Relaxed structures: Pbcm CaNb2O4(011) on C2/c BiVO4(110)

1 cell of CaNb2O4(011) on 2 of BiVO4(110), with [100] along [001]; the film is strained by +1.2% and −4.4% in the plane and +1.5% along its normal. The learned potential PET-MAD placed the film on the substrate, for up to three pairs of terminations. DFT then relaxed up to 6 Å on each side of the interface, with the rest of the substrate held and the rest of the film rigid, and the same atoms of each slab alone.

The strained slab of Pbcm CaNb2O4(011) alone (18 Ca, 36 Nb and 72 O atoms), relaxed in r2SCAN+rVV10:
126
Lattice="5.1104 0 0 0.0016 12.6461 0 0 0 38.4" pbc="T T F"
Nb 1.238 6.669 7.238
O 5.054 1.448 7.43
O 4.934 7.901 7.484
O 2.238 5.09 8.091
O 1.85 11.495 8.127
Ca 1.114 3.114 8.314
Nb 3.916 6.278 8.514
Nb 0.376 0.104 8.595
Ca 0.954 9.494 8.681
O 2.199 7.504 8.982
O 1.927 1.197 9.296
O 4.505 10.965 9.303
O 4.757 4.57 9.387
Nb 1.317 5.781 9.908
Nb 2.779 12.039 9.887
O 4.48 0.585 10.342
O 4.716 6.969 10.338
O 2.129 4.012 10.668
O 1.96 10.28 10.717
Ca 3.074 8.299 11.148
Nb 3.861 5.178 11.222
Nb 0.26 11.508 11.238
Ca 3.031 2.047 11.262
O 1.972 0.049 11.787
O 2.126 6.359 11.797
O 4.68 3.405 12.043
O 4.528 9.764 12.047
Nb 1.268 4.554 12.539
Nb 2.86 10.958 12.587
O 4.695 5.749 13.075
O 4.552 12.124 13.097
O 2.025 9.161 13.283
O 2.134 2.806 13.351
Ca 1.081 0.804 13.848
Nb 3.841 4.006 13.886
Ca 1.083 7.203 13.928
Nb 0.286 10.329 13.883
O 2.13 5.202 14.419
O 2.023 11.493 14.488
O 4.697 2.259 14.693
O 4.556 8.534 14.668
Nb 1.259 3.443 15.238
Nb 2.863 9.662 15.188
O 4.534 10.845 15.731
O 4.675 4.571 15.755
O 2.1 1.611 15.94
O 1.992 7.902 16.005
Nb 3.834 2.776 16.541
Ca 3.038 5.899 16.507
Nb 0.28 9.102 16.541
Ca 3.041 12.3 16.585
O 2.093 3.942 17.144
O 1.988 10.298 17.075
O 4.679 0.983 17.328
O 4.539 7.355 17.347
Nb 1.257 2.111 17.845
Nb 2.863 8.539 17.894
O 4.694 3.294 18.389
O 4.552 9.669 18.411
O 2.024 6.706 18.596
O 2.134 0.351 18.665
Nb 3.84 1.551 19.199
Ca 1.083 4.748 19.242
Nb 0.286 7.873 19.197
Ca 1.083 10.995 19.161
O 2.129 2.747 19.733
O 2.023 9.037 19.802
O 4.556 6.079 19.982
O 4.698 12.45 20.006
Nb 2.863 7.207 20.502
Nb 1.258 0.988 20.552
O 4.533 8.39 21.045
O 4.675 2.115 21.069
O 1.991 5.447 21.319
O 2.102 11.802 21.254
Ca 3.038 3.444 21.821
Nb 3.834 0.321 21.855
Nb 0.28 6.646 21.855
Ca 3.041 9.845 21.899
O 1.987 7.843 22.388
O 2.093 1.487 22.458
O 4.681 11.174 22.642
O 4.539 4.9 22.661
Nb 2.863 6.084 23.208
Nb 1.258 12.301 23.159
O 4.694 0.839 23.703
O 4.552 7.214 23.725
O 2.024 4.251 23.91
O 2.135 10.542 23.979
Nb 0.286 5.418 24.511
Ca 1.082 8.54 24.475
Nb 3.842 11.742 24.513
Ca 1.083 2.293 24.556
O 2.129 0.292 25.047
O 2.023 6.582 25.116
O 4.555 3.624 25.296
O 4.698 9.995 25.32
Nb 2.861 4.785 25.808
Nb 1.27 11.185 25.867
O 4.533 5.981 26.349
O 4.699 12.337 26.36
O 1.974 3.043 26.618
O 2.13 9.375 26.607
Ca 3.041 1.03 27.119
Nb 0.256 4.233 27.157
Nb 3.876 10.559 27.176
Ca 3.08 7.436 27.255
O 1.953 5.458 27.689
O 2.139 11.715 27.76
O 4.472 2.508 28.057
O 4.746 8.763 28.071
Nb 2.777 3.702 28.486
Nb 1.326 9.937 28.5
O 4.76 11.156 29.013
O 1.942 1.88 29.09
O 4.503 4.732 29.117
O 2.195 8.202 29.446
Ca 0.955 6.243 29.725
Nb 0.4 2.978 29.782
Nb 3.935 9.445 29.883
Ca 1.184 12.601 30.041
O 1.835 4.228 30.279
O 2.247 10.591 30.412
O 5.018 1.584 30.858
O 4.856 7.796 30.909
Nb 1.153 9.055 31.161
